Relaxed structures from a DFT study of the gas-phase reaction CH3C(O)OH + cyclo[OSiH2OSiH2OSiH2OSiH2] → CH3C(O)OSiH2OSiH2OSiH2OSiH2OH; second reactant: a molecular model of a siloxane ring of four Si, surface modeled: silica

They can include metastable forms and fragments. Learned potentials proposed many of the starting structures.

A free molecule (2 C, 12 H, 6 O and 4 Si atoms, singlet), relaxed in ωB97X-D3(BJ):
24
pbc="F F F"
C 2.165 0.77 -1.404
H 2.759 0.624 -0.495
H 1.853 1.821 -1.488
H 2.759 0.527 -2.298
C 0.941 -0.096 -1.367
O 0.639 -0.841 -0.453
O 0.161 0.017 -2.448
Si -1.241 -0.934 -2.525
H -1.835 -0.542 -3.816
H -0.839 -2.355 -2.491
O -2.268 -0.566 -1.328
Si -2.463 -0.85 0.282
H -1.773 -2.105 0.649
H -3.918 -0.942 0.525
O -1.889 0.399 1.148
Si -0.843 1.646 1.222
H -1.51 2.761 1.927
H -0.479 2.049 -0.161
O 0.509 1.26 2.033
Si 1.44 0.049 2.626
H 1.547 0.206 4.092
H 2.77 0.192 1.978
O 0.8 -1.433 2.365
H 0.714 -1.658 1.429

The reactants' complex (2 C, 12 H, 6 O and 4 Si atoms, singlet), relaxed in ωB97X-D3(BJ):
24
pbc="F F F"
C 1.738 -0.534 2.833
H 2.697 -0.117 3.173
H 0.944 -0.328 3.559
H 1.866 -1.623 2.727
C 1.365 0.034 1.492
O 0.261 0.449 1.201
O 2.382 0.016 0.622
H 2.039 0.335 -0.241
O -1.426 1.719 -1.048
Si 0.116 2.068 -1.413
H 0.096 2.883 -2.648
H 0.82 2.776 -0.325
O 0.968 0.684 -1.739
Si 0.448 -0.773 -2.316
H 1.616 -1.439 -2.926
H -0.638 -0.532 -3.294
O -0.083 -1.704 -1.094
Si -1.346 -1.911 -0.07
H -0.807 -2.193 1.278
H -2.146 -3.058 -0.558
O -2.323 -0.613 -0.062
Si -2.474 1.011 -0.009
H -2.281 1.522 1.362
H -3.832 1.329 -0.504
